Relaxed structures from a DFT study of CH3C(CH2)NC adsorbed on Ni/Si-terminated NiSi(111)

They can include metastable forms and reference structures, such as a clean host or a free molecule. Learned potentials proposed many of the starting structures, and made any amorphous part.

A slab (C4H5NNi42Si48), relaxed in rev-vdW-DF2 with the first 51 atoms held:
100
Lattice="12.2077 0 0 -3.6401 9.4845 0 0 0 25" pbc="T T F"
Si 10.925 0.632 6
Si 5.643 3.794 6
Si 0.36 6.955 6
Ni 10.224 2.833 6.214
Ni 4.942 5.995 6.214
Ni -0.341 9.156 6.214
Si 5.426 0.475 6.349
Si 0.144 3.637 6.349
Si 7.069 6.798 6.349
Si 1.746 1.488 6.425
Si 8.671 4.65 6.425
Si 3.389 7.811 6.425
Ni 3.874 2.291 6.56
Ni -1.409 5.453 6.56
Ni 5.516 8.614 6.56
Si 8.455 1.331 6.774
Si 3.172 4.492 6.774
Si -2.11 7.654 6.774
Ni 6.365 2.25 7.511
Ni 1.083 5.412 7.511
Ni 8.008 8.573 7.511
Ni -0.119 1.743 7.78
Ni 6.806 4.905 7.78
Ni 1.523 8.066 7.78
Si 9.998 2.662 8.517
Si 4.716 5.824 8.517
Si -0.567 8.985 8.517
Ni 2.372 1.702 8.731
Ni 9.297 4.863 8.731
Ni 4.015 8.025 8.731
Si 6.102 0.357 8.942
Si 4.499 2.505 8.866
Si 0.82 3.518 8.942
Si -0.783 5.667 8.866
Si 7.745 6.68 8.942
Si 6.142 8.828 8.866
Ni 8.229 1.16 9.077
Ni 2.947 4.321 9.077
Ni -2.336 7.483 9.077
Si 0.603 0.2 9.291
Si 7.528 3.361 9.291
Si 2.246 6.522 9.291
Ni 10.721 1.119 10.028
Ni 5.438 4.28 10.028
Ni 0.156 7.441 10.028
Ni 4.236 0.612 10.296
Ni -1.046 3.773 10.296
Ni 5.879 6.934 10.296
Si 2.147 1.531 11.033
Si 9.072 4.692 11.033
Si 3.789 7.854 11.033
Ni 6.726 0.57 11.226
Ni 8.361 6.858 11.244
Ni 1.433 3.729 11.256
Si 8.857 1.347 11.408
Si 3.579 4.502 11.419
Si -1.711 7.665 11.425
Si 5.186 2.371 11.502
Si -0.121 5.541 11.463
Si 6.801 8.7 11.486
Ni 7.328 3.201 11.613
Ni 2.018 6.327 11.575
Ni -3.26 9.482 11.585
Si -0.284 2.215 11.742
Si 6.565 5.391 11.795
Si 1.334 8.551 11.786
Ni 9.821 3.109 12.53
Ni 4.464 6.311 12.538
Ni -0.786 9.456 12.548
Ni 3.298 2.613 12.86
Ni -2.012 5.727 12.872
Ni 4.916 8.961 12.853
Si 6.538 0.275 13.621
Si 8.143 6.696 13.569
Ni 5.756 2.552 13.738
Si 1.261 3.418 13.653
Ni 0.435 5.675 13.675
Ni 7.342 8.84 13.746
Ni -0.481 1.802 13.904
Si 2.564 6.368 13.935
Si 9.49 1.26 14.015
Si 7.919 3.271 13.953
Ni 6.311 5.094 13.992
Si -1.048 7.547 14.019
Ni 1.143 8.187 13.976
Si -2.698 9.467 13.951
Si 4.164 4.407 14.069
Si 4.214 0.921 14.24
Si -1.065 4.057 14.268
Si 5.729 7.294 14.271
C 8.32 5.077 14.626
N 8.599 5.35 15.933
C -1.522 4.062 16.129
H 10.347 3.029 16.351
C 9.614 4.99 16.634
H -0.591 4.205 16.702
C 9.716 5.456 18.054
H -1.589 6.079 18.177
H 8.834 6.042 18.335
H 9.829 4.599 18.737

A slab (C4H5NNi42Si48), relaxed in rev-vdW-DF2 with the first 51 atoms held:
100
Lattice="12.2077 0 0 -3.6401 9.4845 0 0 0 25" pbc="T T F"
Si 10.925 0.632 6
Si 5.643 3.794 6
Si 0.36 6.955 6
Ni 10.224 2.833 6.214
Ni 4.942 5.995 6.214
Ni -0.341 9.156 6.214
Si 5.426 0.475 6.349
Si 0.144 3.637 6.349
Si 7.069 6.798 6.349
Si 1.746 1.488 6.425
Si 8.671 4.65 6.425
Si 3.389 7.811 6.425
Ni 3.874 2.291 6.56
Ni -1.409 5.453 6.56
Ni 5.516 8.614 6.56
Si 8.455 1.331 6.774
Si 3.172 4.492 6.774
Si -2.11 7.654 6.774
Ni 6.365 2.25 7.511
Ni 1.083 5.412 7.511
Ni 8.008 8.573 7.511
Ni -0.119 1.743 7.78
Ni 6.806 4.905 7.78
Ni 1.523 8.066 7.78
Si 9.998 2.662 8.517
Si 4.716 5.824 8.517
Si -0.567 8.985 8.517
Ni 2.372 1.702 8.731
Ni 9.297 4.863 8.731
Ni 4.015 8.025 8.731
Si 6.102 0.357 8.942
Si 4.499 2.505 8.866
Si 0.82 3.518 8.942
Si -0.783 5.667 8.866
Si 7.745 6.68 8.942
Si 6.142 8.828 8.866
Ni 8.229 1.16 9.077
Ni 2.947 4.321 9.077
Ni -2.336 7.483 9.077
Si 0.603 0.2 9.291
Si 7.528 3.361 9.291
Si 2.246 6.522 9.291
Ni 10.721 1.119 10.028
Ni 5.438 4.28 10.028
Ni 0.156 7.441 10.028
Ni 4.236 0.612 10.296
Ni -1.046 3.773 10.296
Ni 5.879 6.934 10.296
Si 2.147 1.531 11.033
Si 9.072 4.692 11.033
Si 3.789 7.854 11.033
Ni 8.394 6.883 11.209
Ni 6.707 0.544 11.287
Ni 1.396 3.721 11.334
Si 8.867 1.324 11.428
Si 5.229 2.385 11.363
Si 3.542 4.527 11.397
Si -0.088 5.547 11.535
Si -1.677 7.681 11.45
Si 6.805 8.669 11.511
Ni 7.346 3.167 11.571
Ni 2.031 6.345 11.598
Ni -3.26 9.474 11.586
Si -0.34 2.185 11.754
Si 6.648 5.399 11.78
Si 1.263 8.55 11.809
Ni 2.798 0.019 12.634
Ni 3.354 2.568 12.636
Ni 9.787 3.139 12.555
Ni 4.501 6.28 12.567
Ni -1.949 5.798 12.894
Ni 4.882 8.912 12.884
Ni 5.788 2.55 13.586
Si 8.186 6.614 13.603
Si 6.491 0.356 13.661
Ni 7.289 8.823 13.744
Si 2.712 7.002 13.819
Ni -0.614 1.766 13.945
Si 1.478 2.572 13.917
Si 7.895 3.256 13.948
Si 4.329 4.284 13.902
Ni 0.524 5.802 13.898
Si -0.833 4.031 14.009
Ni 6.448 5.037 13.977
Ni 1.018 8.456 14.032
Si -2.797 9.458 13.994
Si 9.401 1.226 14.063
Si -1.1 7.615 14.089
Si 5.822 7.207 14.34
Si 4.078 1.217 14.35
C 2.191 5.474 14.746
N 2.945 4.444 15.121
C 2.288 3.171 15.591
C 3.306 2.046 15.933
H 2.776 1.292 16.539
H 4.125 2.442 16.562
H 0.695 4.286 16.576
C 1.388 3.46 16.784
H 0.798 2.566 17.032
H 2 3.732 17.66

A slab (C4H5NNi42Si48), relaxed in rev-vdW-DF2 with the first 51 atoms held:
100
Lattice="12.2077 0 0 -3.6401 9.4845 0 0 0 25" pbc="T T F"
Si 10.925 0.632 6
Si 5.643 3.794 6
Si 0.36 6.955 6
Ni 10.224 2.833 6.214
Ni 4.942 5.995 6.214
Ni -0.341 9.156 6.214
Si 5.426 0.475 6.349
Si 0.144 3.637 6.349
Si 7.069 6.798 6.349
Si 1.746 1.488 6.425
Si 8.671 4.65 6.425
Si 3.389 7.811 6.425
Ni 3.874 2.291 6.56
Ni -1.409 5.453 6.56
Ni 5.516 8.614 6.56
Si 8.455 1.331 6.774
Si 3.172 4.492 6.774
Si -2.11 7.654 6.774
Ni 6.365 2.25 7.511
Ni 1.083 5.412 7.511
Ni 8.008 8.573 7.511
Ni -0.119 1.743 7.78
Ni 6.806 4.905 7.78
Ni 1.523 8.066 7.78
Si 9.998 2.662 8.517
Si 4.716 5.824 8.517
Si -0.567 8.985 8.517
Ni 2.372 1.702 8.731
Ni 9.297 4.863 8.731
Ni 4.015 8.025 8.731
Si 6.102 0.357 8.942
Si 4.499 2.505 8.866
Si 0.82 3.518 8.942
Si -0.783 5.667 8.866
Si 7.745 6.68 8.942
Si 6.142 8.828 8.866
Ni 8.229 1.16 9.077
Ni 2.947 4.321 9.077
Ni -2.336 7.483 9.077
Si 0.603 0.2 9.291
Si 7.528 3.361 9.291
Si 2.246 6.522 9.291
Ni 10.721 1.119 10.028
Ni 5.438 4.28 10.028
Ni 0.156 7.441 10.028
Ni 4.236 0.612 10.296
Ni -1.046 3.773 10.296
Ni 5.879 6.934 10.296
Si 2.147 1.531 11.033
Si 9.072 4.692 11.033
Si 3.789 7.854 11.033
Ni 6.72 0.545 11.231
Ni 1.448 3.724 11.219
Ni 8.362 6.897 11.242
Si 8.854 1.344 11.412
Si 3.585 4.531 11.445
Si -1.701 7.675 11.413
Si 5.17 2.362 11.477
Si -0.113 5.525 11.481
Si 6.812 8.708 11.453
Ni 0.385 0.01 11.572
Ni 7.31 3.169 11.581
Ni 2.038 6.327 11.593
Si 6.626 5.386 11.744
Si -0.305 2.232 11.793
Si 1.297 8.557 11.798
Ni 9.781 3.135 12.53
Ni 4.484 6.319 12.647
Ni -0.814 9.474 12.557
Ni -2.011 5.788 12.845
Ni 4.923 8.938 12.833
Ni 3.281 2.62 12.86
Si 6.526 0.236 13.631
Si 1.248 3.448 13.623
Si 8.177 6.633 13.64
Ni 5.767 2.494 13.713
Ni 0.403 5.712 13.7
Ni 7.374 8.866 13.656
Si 0.92 0.085 13.94
Si 7.904 3.162 13.949
Ni 6.523 4.989 13.909
Si 2.467 6.612 13.923
Si 9.508 1.217 14.01
Ni -0.513 1.877 13.983
Si 4.357 4.294 13.959
Si -1.143 7.577 14.045
Ni 1.016 8.281 14.007
Si -1.098 4.083 14.241
Si 4.166 0.98 14.268
Si 5.848 7.286 14.29
C 3.484 5.536 15.084
C 5.556 7.499 16.182
N 3.824 5.806 16.311
H 5.155 8.527 16.301
H 6.548 7.515 16.665
C 4.646 6.565 16.932
C 4.697 6.554 18.427
H 3.932 5.889 18.844
H 5.691 6.218 18.765
H 4.556 7.572 18.823

A slab (C4H5NNi42Si48), relaxed in rev-vdW-DF2 with the first 51 atoms held:
100
Lattice="12.2077 0 0 -3.6401 9.4845 0 0 0 25" pbc="T T F"
Si 10.925 0.632 6
Si 5.643 3.794 6
Si 0.36 6.955 6
Ni 10.224 2.833 6.214
Ni 4.942 5.995 6.214
Ni -0.341 9.156 6.214
Si 5.426 0.475 6.349
Si 0.144 3.637 6.349
Si 7.069 6.798 6.349
Si 1.746 1.488 6.425
Si 8.671 4.65 6.425
Si 3.389 7.811 6.425
Ni 3.874 2.291 6.56
Ni -1.409 5.453 6.56
Ni 5.516 8.614 6.56
Si 8.455 1.331 6.774
Si 3.172 4.492 6.774
Si -2.11 7.654 6.774
Ni 6.365 2.25 7.511
Ni 1.083 5.412 7.511
Ni 8.008 8.573 7.511
Ni -0.119 1.743 7.78
Ni 6.806 4.905 7.78
Ni 1.523 8.066 7.78
Si 9.998 2.662 8.517
Si 4.716 5.824 8.517
Si -0.567 8.985 8.517
Ni 2.372 1.702 8.731
Ni 9.297 4.863 8.731
Ni 4.015 8.025 8.731
Si 6.102 0.357 8.942
Si 4.499 2.505 8.866
Si 0.82 3.518 8.942
Si -0.783 5.667 8.866
Si 7.745 6.68 8.942
Si 6.142 8.828 8.866
Ni 8.229 1.16 9.077
Ni 2.947 4.321 9.077
Ni -2.336 7.483 9.077
Si 0.603 0.2 9.291
Si 7.528 3.361 9.291
Si 2.246 6.522 9.291
Ni 10.721 1.119 10.028
Ni 5.438 4.28 10.028
Ni 0.156 7.441 10.028
Ni 4.236 0.612 10.296
Ni -1.046 3.773 10.296
Ni 5.879 6.934 10.296
Si 2.147 1.531 11.033
Si 9.072 4.692 11.033
Si 3.789 7.854 11.033
Ni 6.728 0.566 11.211
Ni 1.426 3.725 11.273
Ni 8.357 6.888 11.294
Si 8.865 1.37 11.419
Si 3.581 4.504 11.421
Si -0.085 5.548 11.412
Si -1.707 7.67 11.414
Si 5.165 2.367 11.515
Si 6.791 8.705 11.48
Ni 7.307 3.17 11.575
Ni 2.045 6.337 11.58
Ni -3.262 9.474 11.554
Si -0.327 2.206 11.772
Si 6.584 5.364 11.79
Si 1.345 8.563 11.793
Ni 4.504 6.32 12.543
Ni 9.736 3.155 12.613
Ni -0.826 9.453 12.64
Ni -1.953 5.713 12.756
Ni 3.264 2.621 12.879
Ni 4.903 8.96 12.853
Si 6.54 0.357 13.61
Ni 0.496 5.666 13.623
Si 8.123 6.675 13.634
Ni 5.706 2.587 13.746
Si 1.211 3.42 13.662
Ni 7.375 8.934 13.68
Si 0.923 0.383 13.833
Si 7.828 3.341 13.945
Si 2.6 6.398 13.942
Si -0.945 7.48 13.918
Si 9.421 1.263 14.025
Ni -0.621 1.945 13.955
Si 4.199 4.439 14.033
Ni 6.395 5.116 14.007
Ni 1.177 8.223 13.997
Si 4.204 0.952 14.307
Si -1.135 4.173 14.294
Si 5.792 7.322 14.275
C -2.547 6.857 14.725
N 9.636 6.488 15.999
C -1.588 4.239 16.151
H 9.975 3.371 16.385
H -0.652 4.06 16.711
C 9.973 5.485 16.712
C 9.73 5.521 18.191
H 9.087 4.677 18.488
H 9.251 6.462 18.487
H -1.528 5.404 18.737

A slab (C4H5NNi42Si48), relaxed in rev-vdW-DF2 with the first 51 atoms held:
100
Lattice="12.2077 0 0 -3.6401 9.4845 0 0 0 25" pbc="T T F"
Si 10.925 0.632 6
Si 5.643 3.794 6
Si 0.36 6.955 6
Ni 10.224 2.833 6.214
Ni 4.942 5.995 6.214
Ni -0.341 9.156 6.214
Si 5.426 0.475 6.349
Si 0.144 3.637 6.349
Si 7.069 6.798 6.349
Si 1.746 1.488 6.425
Si 8.671 4.65 6.425
Si 3.389 7.811 6.425
Ni 3.874 2.291 6.56
Ni -1.409 5.453 6.56
Ni 5.516 8.614 6.56
Si 8.455 1.331 6.774
Si 3.172 4.492 6.774
Si -2.11 7.654 6.774
Ni 6.365 2.25 7.511
Ni 1.083 5.412 7.511
Ni 8.008 8.573 7.511
Ni -0.119 1.743 7.78
Ni 6.806 4.905 7.78
Ni 1.523 8.066 7.78
Si 9.998 2.662 8.517
Si 4.716 5.824 8.517
Si -0.567 8.985 8.517
Ni 2.372 1.702 8.731
Ni 9.297 4.863 8.731
Ni 4.015 8.025 8.731
Si 6.102 0.357 8.942
Si 4.499 2.505 8.866
Si 0.82 3.518 8.942
Si -0.783 5.667 8.866
Si 7.745 6.68 8.942
Si 6.142 8.828 8.866
Ni 8.229 1.16 9.077
Ni 2.947 4.321 9.077
Ni -2.336 7.483 9.077
Si 0.603 0.2 9.291
Si 7.528 3.361 9.291
Si 2.246 6.522 9.291
Ni 10.721 1.119 10.028
Ni 5.438 4.28 10.028
Ni 0.156 7.441 10.028
Ni 4.236 0.612 10.296
Ni -1.046 3.773 10.296
Ni 5.879 6.934 10.296
Si 2.147 1.531 11.033
Si 9.072 4.692 11.033
Si 3.789 7.854 11.033
Ni 6.716 0.556 11.217
Ni 1.446 3.715 11.222
Ni 8.332 6.894 11.308
Si 8.855 1.362 11.397
Si 3.587 4.523 11.429
Si -1.712 7.675 11.405
Si 5.165 2.37 11.49
Si -0.088 5.529 11.478
Si 6.791 8.704 11.498
Ni 0.365 0.004 11.592
Ni 7.303 3.164 11.557
Ni 2.032 6.339 11.579
Si -0.323 2.229 11.793
Si 6.562 5.383 11.84
Si 1.313 8.55 11.802
Ni -0.799 9.473 12.542
Ni 9.756 3.136 12.561
Ni 4.437 6.324 12.61
Ni -1.956 5.74 12.826
Ni 4.872 8.991 12.804
Ni 3.276 2.631 12.854
Si 6.512 0.335 13.608
Si 1.261 3.468 13.617
Si 8.289 6.356 13.612
Ni 5.708 2.574 13.722
Ni 0.413 5.701 13.733
Ni 7.33 8.84 13.747
Si 0.915 0.05 13.925
Si 7.828 3.285 13.924
Si 9.495 1.228 14.01
Ni -0.511 1.865 13.984
Si 2.513 6.4 13.95
Si -1.098 7.573 14.012
Ni 1.104 8.233 13.997
Si 4.172 4.413 14.059
Ni 6.345 5.093 14.061
Si 4.161 0.952 14.26
Si -1.087 4.069 14.278
Si 5.361 7.429 14.406
C 7.168 7.051 14.872
N 7.369 7.175 16.263
C 4.963 7.601 16.265
H 4.478 8.556 16.527
H 4.278 6.805 16.611
C 6.305 7.457 16.951
C 6.401 7.639 18.429
H 6.082 8.656 18.71
H 7.43 7.474 18.77
H 5.723 6.943 18.949

A slab (C4H5NNi42Si48), relaxed in rev-vdW-DF2 with the first 51 atoms held:
100
Lattice="12.2077 0 0 -3.6401 9.4845 0 0 0 25" pbc="T T F"
Si 10.925 0.632 6
Si 5.643 3.794 6
Si 0.36 6.955 6
Ni 10.224 2.833 6.214
Ni 4.942 5.995 6.214
Ni -0.341 9.156 6.214
Si 5.426 0.475 6.349
Si 0.144 3.637 6.349
Si 7.069 6.798 6.349
Si 1.746 1.488 6.425
Si 8.671 4.65 6.425
Si 3.389 7.811 6.425
Ni 3.874 2.291 6.56
Ni -1.409 5.453 6.56
Ni 5.516 8.614 6.56
Si 8.455 1.331 6.774
Si 3.172 4.492 6.774
Si -2.11 7.654 6.774
Ni 6.365 2.25 7.511
Ni 1.083 5.412 7.511
Ni 8.008 8.573 7.511
Ni -0.119 1.743 7.78
Ni 6.806 4.905 7.78
Ni 1.523 8.066 7.78
Si 9.998 2.662 8.517
Si 4.716 5.824 8.517
Si -0.567 8.985 8.517
Ni 2.372 1.702 8.731
Ni 9.297 4.863 8.731
Ni 4.015 8.025 8.731
Si 6.102 0.357 8.942
Si 4.499 2.505 8.866
Si 0.82 3.518 8.942
Si -0.783 5.667 8.866
Si 7.745 6.68 8.942
Si 6.142 8.828 8.866
Ni 8.229 1.16 9.077
Ni 2.947 4.321 9.077
Ni -2.336 7.483 9.077
Si 0.603 0.2 9.291
Si 7.528 3.361 9.291
Si 2.246 6.522 9.291
Ni 10.721 1.119 10.028
Ni 5.438 4.28 10.028
Ni 0.156 7.441 10.028
Ni 4.236 0.612 10.296
Ni -1.046 3.773 10.296
Ni 5.879 6.934 10.296
Si 2.147 1.531 11.033
Si 9.072 4.692 11.033
Si 3.789 7.854 11.033
Ni 6.734 0.536 11.211
Ni 8.371 6.906 11.248
Ni 1.417 3.731 11.341
Si 8.859 1.31 11.429
Si 5.213 2.366 11.432
Si 3.543 4.513 11.4
Si -1.702 7.653 11.413
Si -0.081 5.55 11.517
Si 6.791 8.691 11.505
Ni 0.365 0.006 11.599
Ni 7.325 3.162 11.587
Si 6.683 5.384 11.708
Ni 2.058 6.376 11.686
Si -0.337 2.212 11.778
Si 1.279 8.566 11.761
Ni 9.779 3.101 12.527
Ni 4.565 6.247 12.499
Ni -0.842 9.447 12.536
Ni 3.349 2.551 12.763
Ni -1.965 5.758 12.861
Ni 4.869 8.841 12.942
Si 6.497 0.341 13.58
Ni 5.724 2.484 13.723
Si 8.204 6.556 13.655
Ni 7.329 8.775 13.745
Si 1.379 3.168 13.757
Ni 6.532 4.9 13.848
Ni 0.507 5.674 13.835
Si 3 7.316 13.84
Si 4.343 4.308 13.894
Ni 1.009 8.294 13.917
Ni -0.48 1.823 13.989
Si 7.887 3.055 13.975
Si -2.737 9.448 13.962
Si 9.524 1.19 14.053
Si -1.103 7.542 14.068
Si -1.077 4.034 14.163
Si 4.095 0.959 14.28
Si 5.849 7.102 14.284
C 1.897 4.737 14.676
N 3.124 5.037 15.102
C 3.397 6.454 15.551
C 4.869 6.742 15.908
H 5.328 5.916 16.479
H 1.428 6.578 16.477
H 4.892 7.635 16.554
C 2.477 6.805 16.715
H 2.551 7.879 16.942
H 2.773 6.235 17.611
